Relaxed structures from a DFT study of Sb on As's site at the coherent twin boundary on (111) in InAs (F-43m)

They can include metastable forms and reference structures, such as a clean host or a free molecule. Learned potentials proposed many of the starting structures, and made any amorphous part.

A guest at one site (As119In120Sb), relaxed in r2SCAN:
240
Lattice="12.9594 -7.4821 0 0 14.9643 0 0 0 35.287" pbc="T T T"
As 6.477 -3.739 2.634
As 10.787 -3.733 2.615
As 0 0.001 2.625
As 4.32 0.001 2.625
As 8.637 0.003 2.633
As 2.16 3.742 2.625
As 6.494 3.749 2.615
As 10.803 3.743 2.634
As 0 7.479 2.634
As 4.32 7.479 2.634
As 8.643 7.485 2.633
As 2.16 11.209 2.616
In 8.638 -4.985 3.512
In 12.946 -4.979 3.483
In 6.477 -1.244 3.515
In 10.797 -1.245 3.512
In 4.335 2.504 3.483
In 8.643 2.497 3.513
In 2.161 6.233 3.516
In 6.484 6.237 3.512
In 10.803 6.238 3.515
In 0.001 9.974 3.512
In 4.32 9.974 3.513
In 2.16 13.701 3.483
As 12.94 -4.976 6.12
As 4.341 2.506 6.12
As 2.161 13.695 6.12
As 8.639 -4.984 6.157
As 6.477 -1.245 6.162
As 10.797 -1.247 6.157
As 8.641 2.498 6.157
As 2.161 6.231 6.162
As 6.484 6.235 6.157
As 10.805 6.238 6.162
As 0.003 9.974 6.157
As 4.318 9.974 6.157
In 2.161 1.248 6.907
In 10.8 -6.231 7.045
In 8.638 -2.491 7.048
In 12.957 -2.495 7.044
In 10.801 1.248 7.041
In 6.481 1.251 7.045
In 4.325 4.987 7.045
In 8.645 4.991 7.048
In 2.161 8.726 7.048
In 6.481 8.73 7.041
In 0.005 12.468 7.045
In 4.318 12.469 7.045
As 8.632 -2.49 9.703
As 12.937 -2.463 9.701
Sb 2.161 1.246 9.7
As 10.801 1.246 9.695
As 6.52 1.251 9.702
As 4.344 5.019 9.702
As 8.648 4.992 9.702
As 12.944 4.952 9.702
As 2.161 8.719 9.703
As 6.481 8.729 9.695
As 10.762 8.733 9.702
As 4.336 12.434 9.702
In 12.851 -4.925 10.633
In 6.473 -1.243 10.586
In 10.78 -1.233 10.587
In 8.665 2.503 10.587
In 12.956 2.468 10.587
In 4.43 2.556 10.633
In 2.16 6.226 10.586
In 10.806 6.238 10.586
In 6.5 6.25 10.587
In 4.324 9.95 10.587
In 8.617 9.985 10.587
In 2.16 13.589 10.634
As 8.637 -4.985 13.233
As 6.482 -1.249 13.23
As 10.796 -1.246 13.232
As 8.644 2.497 13.232
As 2.161 6.235 13.23
As 6.486 6.236 13.233
As 10.8 6.234 13.23
As 0.002 9.97 13.233
As 4.319 9.97 13.233
As 12.938 -4.977 13.267
As 4.343 2.506 13.267
As 2.161 13.691 13.267
In 10.782 -3.731 14.139
In 4.324 -0.003 14.113
In 8.639 0.003 14.113
In 12.958 -0.004 14.114
In 2.16 3.743 14.112
In 10.804 3.739 14.114
In 6.499 3.75 14.139
In 4.324 7.478 14.114
In 8.642 7.485 14.114
In 12.957 7.479 14.112
In 2.16 11.201 14.14
In 6.476 11.221 14.114
As 6.478 -3.742 16.759
As 10.791 -3.737 16.778
As 0 -0.001 16.759
As 4.32 -0.001 16.759
As 8.638 0.001 16.759
As 2.161 3.74 16.759
As 6.489 3.745 16.778
As 10.802 3.741 16.759
As 0 7.479 16.759
As 4.321 7.479 16.759
As 8.642 7.483 16.759
As 2.16 11.212 16.779
In 10.8 -6.237 17.642
In 4.32 -2.495 17.643
In 8.631 -2.49 17.648
In 2.16 1.246 17.639
In 6.479 1.245 17.643
In 10.8 1.246 17.639
In 0.001 4.986 17.642
In 4.32 4.986 17.643
In 8.648 4.992 17.648
In 2.16 8.718 17.648
In 6.48 8.728 17.639
In 0 12.47 17.643
As 10.799 -6.236 20.287
As 4.32 -2.495 20.287
As 8.636 -2.493 20.291
As 2.16 1.246 20.284
As 6.48 1.246 20.287
As 10.799 1.246 20.283
As 0 4.987 20.287
As 4.319 4.987 20.287
As 8.643 4.989 20.291
As 2.16 8.724 20.291
As 6.479 8.728 20.284
As 0 12.47 20.287
In 2.159 -1.248 21.165
In 6.477 -1.246 21.17
In 10.799 -1.248 21.164
In 0 2.493 21.165
In 4.319 2.493 21.165
In 8.64 2.493 21.165
In 2.159 6.231 21.17
In 6.48 6.235 21.165
In 10.801 6.235 21.17
In -0.001 9.975 21.165
In 4.319 9.975 21.165
In 8.639 9.975 21.165
As 8.639 -4.989 23.808
As 2.159 -1.248 23.808
As 6.478 -1.247 23.812
As 10.799 -1.247 23.808
As -0.001 2.493 23.808
As 4.319 2.494 23.808
As 8.639 2.494 23.808
As 2.159 6.233 23.812
As 6.479 6.234 23.808
As 10.8 6.235 23.812
As -0.001 9.975 23.808
As 4.319 9.975 23.808
In 10.798 -3.742 24.693
In 0 0 24.694
In 4.318 0 24.694
In 8.639 0 24.693
In 12.958 -0.001 24.693
In 2.159 3.739 24.694
In 6.479 3.74 24.693
In 10.799 3.74 24.693
In 4.319 7.481 24.693
In 8.638 7.482 24.693
In 2.159 11.222 24.693
In 6.478 11.222 24.694
As 6.479 -3.741 27.346
As 10.798 -3.741 27.346
As 0 0.001 27.346
As 4.318 0.001 27.346
As 8.639 0.001 27.346
As 2.159 3.74 27.346
As 6.479 3.742 27.346
As 10.799 3.741 27.346
As -0.001 7.482 27.346
As 4.32 7.482 27.346
As 8.639 7.483 27.346
As 2.159 11.223 27.346
In 8.639 -4.988 28.225
In 2.159 -1.247 28.226
In 6.479 -1.246 28.223
In 10.799 -1.247 28.225
In -0.001 2.495 28.226
In 4.32 2.494 28.225
In 8.64 2.494 28.225
In 2.159 6.235 28.223
In 6.48 6.236 28.226
In 10.8 6.236 28.222
In 0 9.976 28.226
In 4.32 9.976 28.226
As 8.638 -4.987 30.869
As 2.159 -1.247 30.869
As 6.477 -1.246 30.865
As 10.798 -1.246 30.869
As -0.001 2.494 30.869
As 4.319 2.495 30.868
As 8.64 2.495 30.869
As 2.159 6.234 30.865
As 6.48 6.236 30.869
As 10.801 6.236 30.865
As -0.001 9.975 30.869
As 4.319 9.975 30.869
In 10.798 -6.234 31.746
In 4.319 -2.494 31.746
In 8.637 -2.492 31.745
In 2.16 1.248 31.748
In 6.48 1.247 31.746
In -0.001 4.989 31.746
In 4.32 4.989 31.746
In 8.642 4.99 31.745
In 2.16 8.726 31.745
In -0.001 12.47 31.746
In 10.799 1.248 31.75
In 6.479 8.73 31.75
As 10.799 -6.234 34.39
As 4.319 -2.495 34.39
As 8.633 -2.49 34.388
As 12.958 -2.493 34.39
As 2.16 1.248 34.392
As 6.48 1.248 34.39
As 10.799 1.248 34.396
As 4.321 4.989 34.39
As 8.646 4.992 34.388
As 2.16 8.723 34.389
As 6.479 8.73 34.396
As 0 12.47 34.39
In 6.478 -3.74 35.275
In 10.793 -3.737 35.261
In -0.001 0 35.269
In 4.321 0 35.269
In 8.639 0.002 35.275
In 2.16 3.744 35.268
In 6.486 3.745 35.261
In 10.801 3.742 35.275
In 0 7.481 35.275
In 4.32 7.481 35.275
In 8.641 7.484 35.275
In 2.16 11.217 35.261

A guest at one site (As119In120Sb), relaxed in r2SCAN:
240
Lattice="12.9594 -7.4821 0 0 14.9643 0 0 0 35.287" pbc="T T T"
As 6.48 -3.74 2.632
As 10.802 -3.74 2.631
As 4.32 -0.025 2.598
As 8.644 -0.001 2.633
As 10.799 3.742 2.632
As 2.138 3.754 2.597
As 6.503 3.755 2.598
As 0.001 7.481 2.632
As 4.321 7.487 2.633
As 8.64 7.481 2.633
As 12.957 7.481 2.633
As 2.162 11.224 2.632
In 4.321 2.495 3.373
In 8.641 -4.987 3.508
In 2.157 -1.245 3.514
In 6.485 -1.244 3.514
In 10.804 -1.248 3.519
In 0 2.491 3.515
In 8.641 2.491 3.515
In 2.165 6.238 3.514
In 6.478 6.239 3.516
In 10.798 6.234 3.52
In 0.001 9.977 3.508
In 4.321 9.981 3.519
As 8.641 -4.985 6.152
As 12.921 -4.987 6.162
As 6.501 -1.278 6.161
As 10.808 -1.249 6.164
Sb 4.321 2.496 6.155
As 8.68 2.495 6.162
As 10.794 6.233 6.165
As 2.141 6.271 6.161
As 6.5 6.271 6.162
As 0.002 9.977 6.152
As 4.321 9.986 6.165
As 2.141 13.685 6.161
In 4.321 -2.486 7.058
In 8.659 -2.508 7.051
In 2.052 1.185 7.093
In 6.59 1.186 7.093
In 10.825 1.242 7.051
In 0.006 4.987 7.058
In 8.637 4.987 7.059
In 12.943 4.972 7.052
In 4.321 5.117 7.093
In 10.777 8.725 7.052
In 2.156 8.755 7.052
In 6.488 8.756 7.051
As 4.32 -2.487 9.712
As 8.645 -2.495 9.706
As 2.139 1.237 9.737
As 6.502 1.237 9.736
As 10.805 1.246 9.706
As 0.005 4.988 9.713
As 4.321 5.015 9.736
As 8.636 4.988 9.713
As 12.956 4.987 9.707
As 2.16 8.736 9.707
As 6.481 8.737 9.706
As 10.796 8.729 9.707
In 8.64 -4.986 10.592
In 12.946 -4.986 10.604
In 6.486 -1.257 10.603
In 10.803 -1.247 10.588
In 4.32 2.496 10.56
In 8.653 2.497 10.604
In 2.154 6.248 10.604
In 6.487 6.249 10.605
In 10.797 6.235 10.589
In 0 9.977 10.592
In 4.32 9.981 10.588
In 2.154 13.707 10.604
As 8.64 -4.986 13.236
As 12.955 -4.985 13.244
As 6.481 -1.251 13.244
As 10.8 -1.246 13.233
As 4.321 2.496 13.213
As 8.645 2.497 13.244
As 2.156 6.24 13.244
As 6.485 6.24 13.245
As 10.8 6.237 13.234
As 0 9.978 13.236
As 4.32 9.978 13.233
As 2.16 13.714 13.244
In 10.796 -3.737 14.12
In -0.001 0.001 14.117
In 4.32 0.006 14.109
In 8.641 0 14.115
In 12.955 0.003 14.12
In 2.164 3.74 14.11
In 6.477 3.74 14.109
In 10.803 3.745 14.12
In 4.32 7.485 14.116
In 8.644 7.486 14.12
In 2.16 11.22 14.12
In 6.479 11.22 14.12
As 6.48 -3.742 16.763
As 10.798 -3.74 16.763
As 0 0 16.761
As 4.32 0.002 16.755
As 8.639 0 16.76
As 12.958 0.001 16.763
As 2.161 3.741 16.755
As 6.478 3.741 16.755
As 10.801 3.742 16.763
As 4.319 7.483 16.76
As 8.641 7.484 16.763
As 2.159 11.222 16.763
In 10.8 -6.235 17.642
In 4.319 -2.492 17.637
In 8.638 -2.493 17.641
In 2.16 1.248 17.638
In 6.478 1.248 17.637
In 10.798 1.247 17.642
In 0.001 4.988 17.637
In 4.32 4.988 17.638
In 8.638 4.988 17.637
In 2.159 8.729 17.642
In 6.479 8.729 17.642
In 0 12.471 17.642
As 10.799 -6.236 20.286
As 4.319 -2.494 20.281
As 8.638 -2.494 20.285
As 2.159 1.247 20.282
As 6.479 1.247 20.282
As 10.798 1.246 20.285
As 0 4.987 20.282
As 4.319 4.987 20.282
As 8.638 4.987 20.282
As 2.159 8.728 20.285
As 6.479 8.729 20.285
As -0.001 12.47 20.286
In 8.638 -4.989 21.163
In 2.159 -1.247 21.162
In 6.478 -1.247 21.162
In 10.799 -1.249 21.162
In 0 2.494 21.163
In 4.318 2.493 21.161
In 8.638 2.493 21.162
In 12.958 2.493 21.163
In 2.159 6.233 21.162
In 6.478 6.234 21.163
In 10.797 6.234 21.163
In 4.318 9.977 21.162
As 6.478 -1.249 23.805
As 10.799 -1.249 23.805
As -0.001 2.493 23.805
As 4.319 2.493 23.805
As 8.638 2.493 23.805
As 12.958 2.493 23.806
As 2.158 6.233 23.805
As 6.479 6.233 23.805
As 10.798 6.234 23.806
As 4.318 9.976 23.805
As 8.638 9.975 23.806
As 2.159 13.716 23.805
In 10.798 -3.743 24.69
In 4.318 -0.001 24.691
In 8.637 -0.001 24.688
In 12.958 -0.002 24.691
In 2.159 3.739 24.691
In 6.478 3.739 24.691
In 10.798 3.739 24.691
In 4.318 7.481 24.688
In 8.638 7.481 24.691
In 2.158 11.222 24.69
In 6.478 11.222 24.691
In -0.001 14.963 24.688
As 10.798 -3.742 27.343
As 0.001 -0.001 27.34
As 4.319 -0.002 27.344
As 8.638 0 27.34
As 2.16 3.739 27.343
As 6.479 3.74 27.344
As 10.8 3.74 27.344
As -0.001 7.481 27.343
As 4.319 7.479 27.34
As 8.64 7.481 27.344
As 2.16 11.221 27.343
As 6.479 11.221 27.344
In 8.639 -4.989 28.224
In 6.48 -1.248 28.221
In 10.797 -1.247 28.219
In 0 2.493 28.221
In 4.32 2.492 28.224
In 8.64 2.493 28.221
In 2.16 6.234 28.221
In 6.48 6.234 28.222
In 10.802 6.235 28.22
In 0 9.975 28.224
In 4.32 9.972 28.219
In 2.159 13.715 28.221
As 8.64 -4.989 30.868
As 6.48 -1.249 30.864
As 10.794 -1.245 30.861
As -0.001 2.493 30.864
As 4.32 2.493 30.867
As 8.64 2.493 30.864
As 2.159 6.234 30.864
As 6.48 6.234 30.864
As 10.805 6.237 30.862
As 0 9.974 30.868
As 4.32 9.968 30.861
As 2.16 13.715 30.864
In 10.8 -6.235 31.748
In 8.639 -2.495 31.747
In 12.954 -2.492 31.734
In 2.159 1.245 31.744
In 6.481 1.245 31.744
In 10.799 1.247 31.747
In 4.32 4.988 31.744
In 8.646 4.99 31.735
In 2.16 8.727 31.747
In 6.481 8.726 31.748
In 0.002 12.469 31.748
In 4.32 12.462 31.734
As 10.801 -6.234 34.393
As 8.638 -2.494 34.393
As 12.947 -2.487 34.375
As 2.16 1.246 34.388
As 6.48 1.246 34.388
As 10.799 1.248 34.393
As 4.32 4.988 34.388
As 8.653 4.995 34.376
As 2.16 8.726 34.393
As 6.481 8.727 34.393
As 0.003 12.47 34.393
As 4.321 12.455 34.375
In 4.321 -0.018 35.247
In 2.146 3.749 35.246
In 6.496 3.749 35.246
In 10.799 -3.74 35.273
In 0.002 0 35.273
In 8.64 0.001 35.273
In 10.802 3.742 35.274
In -0.001 7.482 35.273
In 4.321 7.481 35.273
In 8.643 7.483 35.274
In 2.162 11.221 35.273
In 6.48 11.221 35.273

A guest at one site (As119In120Sb), relaxed in r2SCAN:
240
Lattice="12.9594 -7.4821 0 0 14.9643 0 0 0 35.287" pbc="T T T"
As 10.796 -3.738 2.629
As 0 0.001 2.631
As 4.319 0.001 2.631
As 8.639 0.001 2.631
As 12.955 0.002 2.629
As 2.16 3.741 2.631
As 6.479 3.741 2.631
As 10.803 3.744 2.629
As 4.32 7.482 2.631
As 8.643 7.484 2.629
As 2.16 11.22 2.629
As 6.479 11.22 2.629
In 8.64 -4.987 3.513
In 12.956 -4.985 3.504
In 6.479 -1.251 3.504
In 10.798 -1.246 3.512
In 4.32 2.495 3.516
In 8.643 2.497 3.504
In 2.156 6.237 3.504
In 6.484 6.237 3.504
In 10.801 6.236 3.512
In 0 9.977 3.514
In 4.32 9.975 3.512
In 2.161 13.714 3.504
As 12.952 -4.984 6.146
As 6.481 -1.255 6.146
As 8.648 2.499 6.146
As 2.153 6.241 6.146
As 6.487 6.241 6.146
As 2.16 13.709 6.146
As 8.64 -4.987 6.157
As 10.799 -1.246 6.157
As 4.32 2.495 6.16
As 10.801 6.236 6.157
As 0 9.977 6.158
As 4.32 9.976 6.157
In 10.799 -6.235 7.044
In 4.32 -2.494 7.041
In 8.641 -2.494 7.044
In 2.147 1.24 7.016
In 6.494 1.24 7.017
In 10.801 1.248 7.044
In 0 4.989 7.041
In 4.32 5.005 7.017
In 8.641 4.989 7.041
In 2.161 8.731 7.044
In 6.481 8.731 7.044
In 0 12.471 7.044
As 10.801 -6.234 9.698
As 8.639 -2.493 9.698
As 12.957 -2.492 9.697
As 2.139 1.235 9.664
As 6.502 1.235 9.665
As 10.799 1.248 9.698
As 4.32 5.013 9.665
As 8.643 4.99 9.697
As 2.16 8.728 9.698
As 6.48 8.728 9.698
As 0.002 12.471 9.698
As 4.32 12.467 9.697
In 4.32 2.494 10.443
In 8.64 -4.988 10.576
In 2.164 -1.249 10.58
In 6.476 -1.249 10.58
In 10.797 -1.245 10.581
In 0 2.499 10.58
In 8.64 2.499 10.58
In 2.156 6.233 10.58
In 6.484 6.233 10.58
In 10.803 6.237 10.581
In 0 9.976 10.576
In 4.32 9.973 10.581
As 8.641 -4.988 13.22
As 12.922 -4.987 13.227
As 6.499 -1.281 13.227
As 10.794 -1.243 13.226
Sb 4.322 2.494 13.226
As 8.68 2.495 13.227
As 10.807 6.239 13.226
As 2.141 6.267 13.227
As 6.502 6.268 13.227
As 0.002 9.976 13.221
As 4.321 9.969 13.226
As 2.143 13.683 13.227
In 10.778 -3.733 14.112
In 0.005 0.002 14.113
In 8.637 0.002 14.114
In 12.942 0.015 14.112
In 10.824 3.749 14.112
In 4.321 7.477 14.114
In 8.659 7.498 14.112
In 2.157 11.199 14.112
In 6.485 11.199 14.112
In 4.321 -0.127 14.157
In 2.051 3.803 14.157
In 6.591 3.804 14.157
As 10.798 -3.738 16.759
As 0 -0.001 16.758
As 4.321 -0.026 16.792
As 8.642 -0.001 16.758
As 12.956 0 16.758
As 10.804 3.744 16.758
As 2.14 3.753 16.792
As 6.503 3.753 16.792
As 4.321 7.483 16.758
As 8.646 7.482 16.758
As 2.163 11.218 16.759
As 6.479 11.218 16.758
In 10.801 -6.232 17.64
In 8.636 -2.497 17.64
In 2.158 1.244 17.639
In 6.484 1.244 17.638
In 10.8 1.251 17.64
In 4.321 4.991 17.638
In 2.157 8.725 17.64
In 6.484 8.725 17.64
In 0.005 12.468 17.64
In 12.943 -2.485 17.666
In 8.658 4.997 17.666
In 4.321 12.449 17.666
As 10.802 -6.235 20.285
As 8.638 -2.495 20.285
As 12.952 -2.49 20.305
As 2.161 1.246 20.285
As 6.481 1.246 20.285
As 10.799 1.248 20.285
As 4.321 4.987 20.285
As 8.649 4.992 20.305
As 2.16 8.726 20.285
As 6.481 8.726 20.285
As 0.003 12.47 20.285
As 4.321 12.459 20.305
In 8.64 -4.989 21.165
In 2.16 -1.248 21.169
In 6.48 -1.248 21.169
In 10.791 -1.244 21.174
In 0.001 2.492 21.168
In 4.32 2.493 21.165
In 8.64 2.492 21.168
In 2.161 6.233 21.168
In 6.48 6.233 21.168
In 10.809 6.239 21.174
In 0.001 9.975 21.165
In 4.32 9.965 21.174
As 8.64 -4.989 23.809
As 2.16 -1.248 23.812
As 6.48 -1.248 23.812
As 10.796 -1.246 23.816
As 0 2.492 23.812
As 4.32 2.493 23.809
As 8.64 2.492 23.812
As 2.161 6.234 23.812
As 6.479 6.234 23.812
As 10.803 6.236 23.816
As 0 9.975 23.809
As 4.32 9.971 23.816
In 10.799 -3.743 24.695
In 0.002 0 24.701
In 4.32 -0.001 24.695
In 8.637 0 24.701
In 2.16 3.739 24.695
In 6.479 3.739 24.695
In 10.8 3.74 24.695
In 0 7.481 24.695
In 4.32 7.478 24.701
In 8.639 7.481 24.695
In 2.159 11.221 24.695
In 6.48 11.221 24.695
As 6.48 -3.742 27.348
As 10.799 -3.742 27.348
As 4.32 0 27.348
As 2.16 3.74 27.348
As 6.479 3.74 27.348
As 10.799 3.74 27.348
As 0 7.481 27.348
As 8.639 7.481 27.348
As 2.16 11.222 27.348
As 0.001 0 27.352
As 8.639 0 27.352
As 4.32 7.48 27.352
In 8.64 -4.989 28.227
In 2.161 -1.248 28.228
In 6.479 -1.248 28.228
In 10.8 -1.248 28.227
In 0.001 2.495 28.228
In 4.32 2.493 28.228
In 8.64 2.494 28.228
In 2.159 6.234 28.228
In 6.481 6.234 28.228
In 10.799 6.234 28.227
In 0 9.976 28.228
In 4.32 9.976 28.227
As 8.639 -4.989 30.871
As 2.16 -1.248 30.871
As 6.478 -1.248 30.871
As 10.799 -1.248 30.871
As 0 2.494 30.871
As 4.319 2.494 30.871
As 8.639 2.494 30.871
As 2.159 6.234 30.871
As 6.479 6.234 30.871
As 10.799 6.234 30.871
As -0.001 9.976 30.871
As 4.319 9.976 30.871
In 10.8 -6.235 31.749
In 8.639 -2.494 31.749
In 2.16 1.247 31.75
In 6.479 1.247 31.75
In 10.799 1.247 31.749
In 4.319 4.988 31.75
In 2.16 8.728 31.749
In 6.479 8.728 31.749
In 0 12.47 31.749
In 4.319 -2.495 31.751
In -0.001 4.988 31.751
In 8.64 4.988 31.751
As 10.8 -6.234 34.393
As 4.319 -2.494 34.395
As 8.638 -2.494 34.393
As 2.159 1.247 34.394
As 6.479 1.247 34.394
As 10.798 1.248 34.393
As -0.001 4.988 34.395
As 4.319 4.988 34.394
As 8.639 4.988 34.395
As 2.159 8.728 34.393
As 6.479 8.728 34.393
As 0.001 12.471 34.393
In 10.798 -3.74 35.272
In 0 0 35.274
In 4.319 0.001 35.274
In 8.639 0 35.274
In 12.957 0.001 35.272
In 2.16 3.741 35.274
In 6.479 3.741 35.274
In 10.801 3.742 35.272
In 4.319 7.482 35.274
In 8.641 7.483 35.272
In 2.16 11.221 35.272
In 6.479 11.221 35.272

A guest at one site (As119In120Sb), relaxed in r2SCAN:
240
Lattice="12.9594 -7.4821 0 0 14.9643 0 0 0 35.287" pbc="T T T"
As 6.488 -3.744 2.637
As 10.782 -3.706 2.636
Sb 0.001 0.001 2.635
As 4.36 0 2.636
As 8.641 0.001 2.629
As 6.475 3.738 2.637
As 10.781 3.708 2.636
As 2.18 3.776 2.636
As 0.002 7.491 2.637
As 4.321 7.483 2.629
As 8.602 7.482 2.636
As 2.181 11.191 2.636
In 8.645 -4.989 3.525
In 6.505 -1.254 3.521
In 10.797 -1.222 3.521
In 4.318 2.493 3.525
In 8.623 2.479 3.521
In 6.458 6.228 3.521
In 2.166 6.26 3.521
In 0.002 9.981 3.525
In 4.34 9.962 3.521
In 2.272 -1.309 3.565
In 0.002 2.622 3.565
In 10.691 6.173 3.564
As 8.639 -4.985 6.168
As 2.183 -1.258 6.198
As 6.485 -1.25 6.167
As 10.803 -1.241 6.167
As 0.002 2.52 6.198
As 4.324 2.497 6.168
As 8.636 2.495 6.167
As 2.16 6.241 6.167
As 6.478 6.232 6.167
As 10.78 6.224 6.198
As 0.002 9.975 6.168
As 4.327 9.977 6.167
In 10.799 -6.232 7.05
In 4.339 -2.502 7.079
In 8.646 -2.49 7.055
In 6.482 1.243 7.054
In 2.165 1.25 7.05
In 10.797 1.251 7.054
In 0.002 5.009 7.079
In 4.318 4.993 7.055
In 8.625 4.98 7.079
In 2.167 8.733 7.055
In 6.482 8.725 7.054
In 0.002 12.468 7.051
As 10.801 -6.234 9.706
As 4.329 -2.498 9.727
As 8.644 -2.493 9.709
As 2.16 1.248 9.706
As 6.479 1.245 9.709
As 10.799 1.251 9.709
As 0.001 4.998 9.727
As 4.318 4.989 9.709
As 8.633 4.985 9.727
As 2.162 8.733 9.709
As 6.483 8.728 9.709
As 0.001 12.472 9.706
In 8.642 -4.988 10.588
In 2.161 -1.247 10.587
In 6.487 -1.246 10.595
In 10.797 -1.241 10.595
In 0.001 2.496 10.587
In 4.319 2.494 10.588
In 8.637 2.489 10.595
In 2.164 6.242 10.595
In 6.474 6.236 10.595
In 10.8 6.236 10.587
In 0.001 9.979 10.588
In 4.324 9.971 10.595
As 8.641 -4.988 13.231
As 2.16 -1.246 13.231
As 6.483 -1.246 13.237
As 10.799 -1.245 13.237
As 0.001 2.494 13.231
As 4.32 2.495 13.232
As 8.64 2.492 13.237
As 2.162 6.237 13.237
As 6.478 6.236 13.237
As 10.801 6.236 13.231
As 0.001 9.977 13.231
As 4.321 9.975 13.237
In 6.481 -3.741 14.113
In 10.8 -3.741 14.111
In 0 0 14.111
In 4.32 0 14.111
In 8.64 0 14.12
In 2.16 3.741 14.111
In 6.479 3.741 14.113
In 10.8 3.742 14.111
In 0 7.484 14.113
In 4.32 7.483 14.12
In 8.641 7.482 14.111
In 2.16 11.224 14.111
As 6.48 -3.741 16.757
As 10.8 -3.741 16.756
As 0 0 16.756
As 4.319 0 16.756
As 8.64 0 16.762
As 2.16 3.741 16.756
As 6.479 3.741 16.757
As 10.8 3.742 16.756
As 0 7.483 16.757
As 4.32 7.482 16.762
As 8.64 7.482 16.756
As 2.16 11.224 16.756
In 10.799 -6.235 17.636
In 4.319 -2.494 17.636
In 8.64 -2.496 17.637
In 2.159 1.247 17.636
In 6.478 1.247 17.637
In 10.8 1.248 17.637
In 0 4.988 17.636
In 4.319 4.987 17.637
In 8.639 4.988 17.636
In 2.159 8.73 17.637
In 6.481 8.729 17.637
In 0 12.47 17.636
As 10.799 -6.236 20.28
As 4.319 -2.495 20.28
As 8.639 -2.495 20.281
As 2.159 1.247 20.28
As 6.478 1.247 20.281
As 10.8 1.247 20.281
As -0.001 4.987 20.28
As 4.319 4.987 20.281
As 8.639 4.988 20.28
As 2.158 8.729 20.281
As 6.48 8.729 20.281
As -0.001 12.47 20.28
In 8.639 -4.989 21.161
In 2.159 -1.248 21.159
In 6.479 -1.248 21.158
In 10.798 -1.248 21.158
In -0.001 2.493 21.159
In 4.318 2.493 21.161
In 8.639 2.493 21.158
In 2.159 6.234 21.158
In 6.478 6.235 21.158
In 10.799 6.234 21.159
In -0.001 9.976 21.161
In 4.319 9.975 21.158
As 8.638 -4.989 23.804
As 6.479 -1.247 23.801
As 10.797 -1.248 23.801
As -0.001 2.493 23.802
As 4.319 2.493 23.804
As 8.639 2.492 23.801
As 2.16 6.234 23.801
As 6.478 6.235 23.801
As 10.799 6.234 23.802
As -0.001 9.975 23.804
As 4.318 9.974 23.801
As 2.159 13.716 23.802
In 10.798 -3.742 24.687
In 4.319 -0.002 24.687
In 8.638 -0.001 24.689
In 12.958 -0.004 24.685
In 2.158 3.741 24.687
In 6.48 3.741 24.685
In 10.797 3.74 24.687
In 4.318 7.481 24.689
In 8.638 7.481 24.687
In 12.958 7.481 24.688
In 2.159 11.222 24.687
In 6.476 11.223 24.685
As 6.473 -3.738 27.337
As 10.798 -3.741 27.339
As 0 -0.001 27.341
As 4.32 0 27.339
As 8.639 -0.001 27.342
As 2.16 3.741 27.339
As 6.485 3.744 27.337
As 10.799 3.74 27.339
As 0 7.475 27.337
As 4.319 7.481 27.342
As 8.639 7.482 27.339
As 2.159 11.222 27.339
In 8.634 -4.985 28.209
In 2.161 -1.248 28.218
In 6.479 -1.246 28.222
In 10.799 -1.249 28.222
In 0 2.495 28.218
In 4.326 2.497 28.209
In 8.641 2.494 28.222
In 2.161 6.234 28.222
In 6.48 6.236 28.222
In 10.798 6.234 28.218
In 0 9.969 28.209
In 4.318 9.976 28.222
As 8.627 -4.981 30.85
As 4.332 2.501 30.85
As 0 9.961 30.85
As 2.16 -1.247 30.861
As 6.478 -1.246 30.866
As 10.799 -1.249 30.866
As 0 2.494 30.861
As 8.642 2.494 30.866
As 2.161 6.233 30.866
As 6.481 6.236 30.866
As 10.799 6.235 30.861
As 4.318 9.976 30.866
In 10.785 -6.226 31.72
In 4.319 -2.493 31.745
In 8.638 -2.493 31.747
In 6.482 1.248 31.747
In 10.8 1.245 31.747
In 2.175 1.256 31.72
In 0 4.986 31.745
In 4.322 4.989 31.747
In 8.641 4.989 31.745
In 2.16 8.727 31.747
In 6.478 8.73 31.747
In 0 12.453 31.72
As 10.779 -6.222 34.359
As 4.323 -2.495 34.392
As 8.641 -2.495 34.392
As 6.48 1.248 34.392
As 10.801 1.248 34.392
As 2.182 1.26 34.359
As 0.001 4.992 34.392
As 4.32 4.988 34.392
As 8.638 4.987 34.392
As 2.16 8.73 34.392
As 6.481 8.73 34.392
As 0.001 12.446 34.359
In 0.001 0 35.138
In 6.483 -3.742 35.278
In 10.804 -3.738 35.275
In 4.322 -0.004 35.275
In 8.641 0.001 35.271
In 2.158 3.744 35.275
In 6.479 3.74 35.278
In 10.797 3.743 35.275
In 0.001 7.486 35.278
In 4.321 7.483 35.27
In 8.64 7.479 35.275
In 2.165 11.225 35.275
